Relaxed structures: Pm-3m LaCd(111) on P-3m1 CaMg2Bi2(0001)

3 cells of LaCd(111) on 4 of CaMg2Bi2(0001), with [11-2] along [11-20]; the film is strained by −1.0% and −1.0% in the plane and +1.0% along its normal. The learned potential PET-MAD placed the film on the substrate, for up to three pairs of terminations. DFT then relaxed up to 6 Å on each side of the interface, with the rest of the substrate held and the rest of the film rigid, and the same atoms of each slab alone.

The interface (24 Bi, 12 Ca, 18 Cd, 18 La and 24 Mg atoms), relaxed in r2SCAN+rVV10:
96
Lattice="9.4682 0 0 -4.7341 8.1997 0 0 0 48" pbc="T T F"
Mg 2.366 1.37 6.697
Mg 7.1 1.37 6.697
Mg -0.001 5.47 6.697
Mg 4.733 5.47 6.697
Bi 0.001 2.736 7.316
Bi 4.735 2.736 7.316
Bi -2.366 6.836 7.316
Bi 2.368 6.836 7.316
Ca 0.005 0.002 9.285
Ca 4.739 0.002 9.285
Ca -2.362 4.101 9.285
Ca 2.372 4.101 9.285
Bi 2.367 1.367 11.145
Bi 7.101 1.367 11.145
Bi 0 5.466 11.145
Bi 4.734 5.466 11.145
Mg 0 2.733 12.138
Mg 4.734 2.733 12.138
Mg -2.367 6.833 12.138
Mg 2.367 6.833 12.138
Mg 2.367 1.367 14.107
Mg 7.101 1.367 14.107
Mg 0 5.466 14.107
Mg 4.734 5.466 14.107
Bi 0 2.733 15.1
Bi 4.734 2.733 15.1
Bi -2.367 6.833 15.1
Bi 2.367 6.833 15.1
Ca 0 0 16.948
Ca 4.734 0 16.948
Ca -2.367 4.1 16.948
Ca 2.367 4.1 16.948
Bi 2.367 1.367 18.795
Bi 7.101 1.367 18.795
Bi 0 5.466 18.795
Bi 4.734 5.466 18.795
Mg 0 2.733 19.788
Mg 4.734 2.733 19.788
Mg -2.367 6.833 19.788
Mg 2.367 6.833 19.788
Mg 2.367 1.367 21.757
Mg 7.101 1.367 21.757
Mg 0 5.466 21.757
Mg 4.734 5.466 21.757
Bi 4.733 2.729 22.739
Bi -0.005 2.729 22.769
Bi -2.368 6.839 22.753
Bi 2.364 6.84 22.776
Ca 7.052 4.073 24.522
Ca 9.438 0.012 24.646
Ca 4.739 0.064 24.567
Ca 2.404 4.075 24.6
Bi 2.339 1.331 26.341
Bi -0.055 5.493 26.306
Bi 4.745 5.486 26.361
Bi 7.159 1.515 27.237
Mg 0.368 2.952 27.721
Mg 2.342 6.263 27.781
Mg -2.395 4.681 27.914
Mg -0.851 7.779 28.013
La 4.225 2.963 28.607
La -4.361 7.921 28.785
Cd 6.245 0.083 29.819
La 0.027 5.393 29.93
Cd 1.6 2.517 30.487
Cd 6.12 5.359 30.563
La 7.85 2.658 30.94
La 2.881 5.642 31.438
La -1.335 8.046 31.485
Cd 4.711 2.859 32.189
Cd 0.105 0.056 32.322
Cd -0.182 5.227 32.968
La 6.329 0.074 33.532
La 1.637 2.681 33.714
La 6.186 5.473 33.747
Cd 3.145 0.019 34.841
Cd -1.59 2.752 34.841
Cd 3.145 5.485 34.841
La -0.012 0.019 35.98
La 4.723 2.752 35.98
La -0.012 5.485 35.98
Cd 6.302 0.019 37.102
Cd 1.568 2.752 37.102
Cd -3.166 5.485 37.102
La 3.145 0.012 38.172
La 7.879 2.745 38.172
La 3.145 5.478 38.172
Cd -0.005 0.011 39.52
Cd 4.729 2.744 39.52
Cd -0.005 5.477 39.52
La 6.308 0.007 40.45
La 1.574 2.741 40.45
La -3.16 5.474 40.45
Cd 3.155 0.007 41.33
Cd -1.579 2.741 41.33
Cd 3.155 5.474 41.33

The strained slab of Pm-3m LaCd(111) alone (18 Cd and 18 La atoms), relaxed in r2SCAN+rVV10:
36
Lattice="9.4682 0 0 -4.7341 8.1997 0 0 0 25.6" pbc="T T F"
La 9.434 0.026 6.826
La 4.649 2.717 6.832
La -0.029 5.42 6.828
Cd 6.274 0.005 7.685
Cd 6.272 5.479 7.678
Cd 1.536 2.732 7.814
La 7.798 2.749 8.941
La 3.147 5.509 8.948
La -1.595 8.161 8.937
Cd -0.02 0.033 10.088
Cd 4.653 2.727 10.097
Cd -0.032 5.435 10.092
La 6.275 0 11.137
La 1.534 2.738 11.195
La 6.267 5.471 11.152
Cd 7.841 2.724 12.317
Cd 3.107 5.457 12.317
Cd -1.627 8.191 12.317
La 4.685 2.724 13.455
La -0.049 5.457 13.455
La 4.685 8.191 13.455
Cd 1.53 2.724 14.578
Cd 6.264 5.457 14.578
Cd 1.53 8.191 14.578
La 7.842 2.717 15.647
La 3.108 5.45 15.647
La -1.627 8.184 15.647
Cd 4.691 2.716 16.995
Cd -0.043 5.45 16.995
Cd 4.691 8.183 16.995
La 1.536 2.713 17.925
La 6.27 5.446 17.925
La 1.536 8.18 17.925
Cd 7.852 2.713 18.805
Cd 3.118 5.446 18.805
Cd -1.616 8.18 18.805

The interface (24 Bi, 12 Ca, 18 Cd, 18 La and 24 Mg atoms), relaxed in r2SCAN+rVV10:
96
Lattice="9.4682 0 0 -4.7341 8.1997 0 0 0 48" pbc="T T F"
Mg 2.366 1.37 6.841
Mg 7.1 1.37 6.841
Mg -0.001 5.47 6.841
Mg 4.733 5.47 6.841
Bi 0.001 2.736 7.46
Bi 4.735 2.736 7.46
Bi -2.366 6.836 7.46
Bi 2.368 6.836 7.46
Ca 0.005 0.002 9.428
Ca 4.739 0.002 9.428
Ca -2.362 4.101 9.428
Ca 2.372 4.101 9.428
Bi 2.367 1.367 11.288
Bi 7.101 1.367 11.288
Bi 0 5.466 11.288
Bi 4.734 5.466 11.288
Mg 0 2.733 12.281
Mg 4.734 2.733 12.281
Mg -2.367 6.833 12.281
Mg 2.367 6.833 12.281
Mg 2.367 1.367 14.25
Mg 7.101 1.367 14.25
Mg 0 5.466 14.25
Mg 4.734 5.466 14.25
Bi 0 2.733 15.243
Bi 4.734 2.733 15.243
Bi -2.367 6.833 15.243
Bi 2.367 6.833 15.243
Ca 0 0 17.091
Ca 4.734 0 17.091
Ca -2.367 4.1 17.091
Ca 2.367 4.1 17.091
Bi 2.367 1.367 18.939
Bi 7.101 1.367 18.939
Bi 0 5.466 18.939
Bi 4.734 5.466 18.939
Mg 0 2.733 19.932
Mg 4.734 2.733 19.932
Mg -2.367 6.833 19.932
Mg 2.367 6.833 19.932
Mg 2.367 1.367 21.901
Mg 7.101 1.367 21.901
Mg 0 5.466 21.901
Mg 4.734 5.466 21.901
Bi 4.729 2.727 22.901
Bi -2.371 6.833 22.875
Bi 2.369 6.844 22.877
Bi 0.028 2.744 22.959
Ca 7.054 4.136 24.685
Ca -0.034 8.11 24.687
Ca 4.754 8.118 24.699
Ca 2.524 4.285 24.841
Bi 6.972 1.237 26.467
Bi 2.737 1.633 26.573
Bi -0.048 5.489 26.677
Mg 0.015 2.585 26.757
Bi 5.024 5.672 26.818
Mg 2.39 6.32 28.028
Mg 6.705 3.568 28.239
Mg -3.338 8.131 28.327
Cd 3.618 3.551 28.734
La 4.858 0.579 29.255
Cd 8.16 0.732 29.255
Cd -1.311 5.926 29.349
La 0.595 3.343 29.997
La 5.003 5.889 30.311
Cd 1.692 6.345 31.027
Cd 6.768 2.984 31.1
Cd 2.102 0.485 31.255
La 3.536 3.333 32.213
La 8.341 0.504 32.425
La -1.194 5.893 32.488
Cd 5.112 0.533 32.957
Cd 0.456 3.186 33.434
Cd 5.137 5.965 33.581
La 1.987 0.492 34.57
La 6.721 3.225 34.57
La 1.987 5.958 34.57
Cd 8.3 0.492 35.709
Cd 3.565 3.225 35.709
Cd -1.169 5.958 35.709
La 5.142 0.486 36.804
La 0.408 3.22 36.804
La 5.142 5.953 36.804
Cd 1.992 0.489 37.988
Cd 6.726 3.222 37.988
Cd 1.992 5.956 37.988
La 8.306 0.482 39.107
La 3.572 3.215 39.107
La -1.162 5.948 39.107
Cd 5.154 0.479 40.184
Cd 0.42 3.213 40.184
Cd 5.154 5.946 40.184
La 1.999 0.471 41.221
La 6.733 3.204 41.221
La 1.999 5.937 41.221

The strained slab of Pm-3m LaCd(111) alone (18 Cd and 18 La atoms), relaxed in r2SCAN+rVV10:
36
Lattice="9.4682 0 0 -4.7341 8.1997 0 0 0 25.6" pbc="T T F"
Cd 8.336 0.541 6.802
Cd 3.598 3.268 6.802
Cd -1.134 6.008 6.804
La 5.173 6.005 7.65
La 5.178 0.54 7.66
La 0.441 3.278 7.666
Cd 2.021 0.538 8.575
Cd 6.757 3.279 8.583
Cd 2.02 6.011 8.591
La 8.336 0.544 9.964
La 3.597 3.268 9.96
La -1.139 6.01 9.965
Cd 5.181 0.546 10.996
Cd 0.449 3.277 10.998
Cd 5.176 6.006 10.986
La 2.024 0.537 12.147
La 6.758 3.271 12.147
La 2.024 6.004 12.147
Cd 8.336 0.537 13.285
Cd 3.602 3.271 13.285
Cd -1.132 6.004 13.285
La 5.179 0.532 14.381
La 0.445 3.265 14.381
La 5.179 5.998 14.381
Cd 2.029 0.535 15.565
Cd 6.763 3.268 15.565
Cd 2.029 6.001 15.565
La 8.343 0.527 16.684
La 3.608 3.261 16.684
La -1.126 5.994 16.684
Cd 5.191 0.525 17.76
Cd 0.457 3.258 17.76
Cd 5.191 5.991 17.76
La 2.036 0.516 18.798
La 6.77 3.25 18.798
La 2.036 5.983 18.798
